Relaxed surfaces of Fe3Zn4 (P63/m)

Miller indices refer to the conventional cell with roughly a = 6.9 Å, c = 4.3 Å. A slab's termination, or an adsorbate's site, needn't be the most stable one. Unless it was free, the lattice is the bulk crystal's, which may come from another functional.

A (0001) slab with C added as an adsorbate (1 C, 12 Fe and 16 Zn atoms, net moment 30.5 μB), relaxed in r2SCAN with the first 14 atoms held:
29
Lattice="6.9428 0 0 -3.4714 6.0126 0 0 0 20.5733" pbc="T T F"
Zn -0.49 1.438 5.643
Zn 2.471 4.869 5.643
Zn -1.981 5.718 5.643
Zn 0 4.008 5.748
Fe 3.919 0.646 5.898
Fe 2.071 2.296 5.898
Fe 4.424 3.071 5.898
Fe -0.984 2.904 7.92
Fe 1.449 3.708 7.92
Fe -0.465 5.413 7.92
Zn 5.436 0.302 7.958
Zn 1.015 1.154 7.958
Zn 3.964 4.557 7.958
Zn 3.471 2.004 8.053
Zn -0.489 1.463 10.082
Zn 0 4.008 10.062
Zn 2.449 4.857 10.082
Zn -1.96 5.705 10.082
Fe 3.935 0.609 10.159
Fe 2.031 2.3 10.159
Fe 4.448 3.103 10.159
Fe -1.03 2.843 12.192
Fe 1.524 3.699 12.192
Fe -0.494 5.483 12.192
Zn 5.458 0.28 12.36
Zn 0.985 1.146 12.36
Zn 3.471 2.004 12.373
Zn 3.971 4.587 12.36
C 0 4.008 13.11

A (0001) slab with O added as an adsorbate (12 Fe, 1 O and 16 Zn atoms, net moment 32.7 μB), relaxed in r2SCAN with the first 14 atoms held:
29
Lattice="6.9428 0 0 -3.4714 6.0126 0 0 0 20.5733" pbc="T T F"
Zn -0.49 1.438 5.643
Zn 2.471 4.869 5.643
Zn -1.981 5.718 5.643
Zn 0 4.008 5.748
Fe 3.919 0.646 5.898
Fe 2.071 2.296 5.898
Fe 4.424 3.071 5.898
Fe -0.984 2.904 7.92
Fe 1.449 3.708 7.92
Fe -0.465 5.413 7.92
Zn 5.436 0.302 7.958
Zn 1.015 1.154 7.958
Zn 3.964 4.557 7.958
Zn 3.471 2.004 8.053
Fe 3.919 0.601 10.142
Zn -0.489 1.469 10.104
Fe 2.032 2.318 10.142
Fe 4.462 3.094 10.142
Zn 0 4.008 10.066
Zn 2.444 4.855 10.104
Zn -1.956 5.701 10.104
Zn 5.484 0.354 12.341
Zn 1.035 1.086 12.341
Zn 3.471 2.004 12.321
Fe -0.983 2.924 12.27
Fe 1.43 3.7 12.27
Zn 3.893 4.573 12.341
Fe -0.449 5.401 12.27
O 0 4.009 13.467

A (0001) slab (12 Fe and 16 Zn atoms, net moment 32.5 μB), relaxed in r2SCAN with the first 14 atoms held:
28
Lattice="6.9428 0 0 -3.4714 6.0126 0 0 0 20.5733" pbc="T T F"
Zn -0.49 1.438 5.643
Zn 2.471 4.869 5.643
Zn -1.981 5.718 5.643
Zn 0 4.008 5.748
Fe 3.919 0.646 5.898
Fe 2.071 2.296 5.898
Fe 4.424 3.071 5.898
Fe -0.984 2.904 7.92
Fe 1.449 3.708 7.92
Fe -0.465 5.413 7.92
Zn 5.436 0.302 7.958
Zn 1.015 1.154 7.958
Zn 3.964 4.557 7.958
Zn 3.471 2.004 8.053
Zn 0 4.008 10.028
Zn -0.492 1.457 10.116
Zn 2.455 4.859 10.116
Zn -1.964 5.71 10.116
Fe 3.936 0.601 10.155
Fe 2.024 2.303 10.155
Fe 4.454 3.108 10.155
Fe -0.956 2.941 12.186
Fe 1.401 3.715 12.186
Fe -0.447 5.369 12.186
Zn 3.471 2.004 12.336
Zn 5.452 0.3 12.425
Zn 1.004 1.141 12.425
Zn 3.956 4.572 12.425
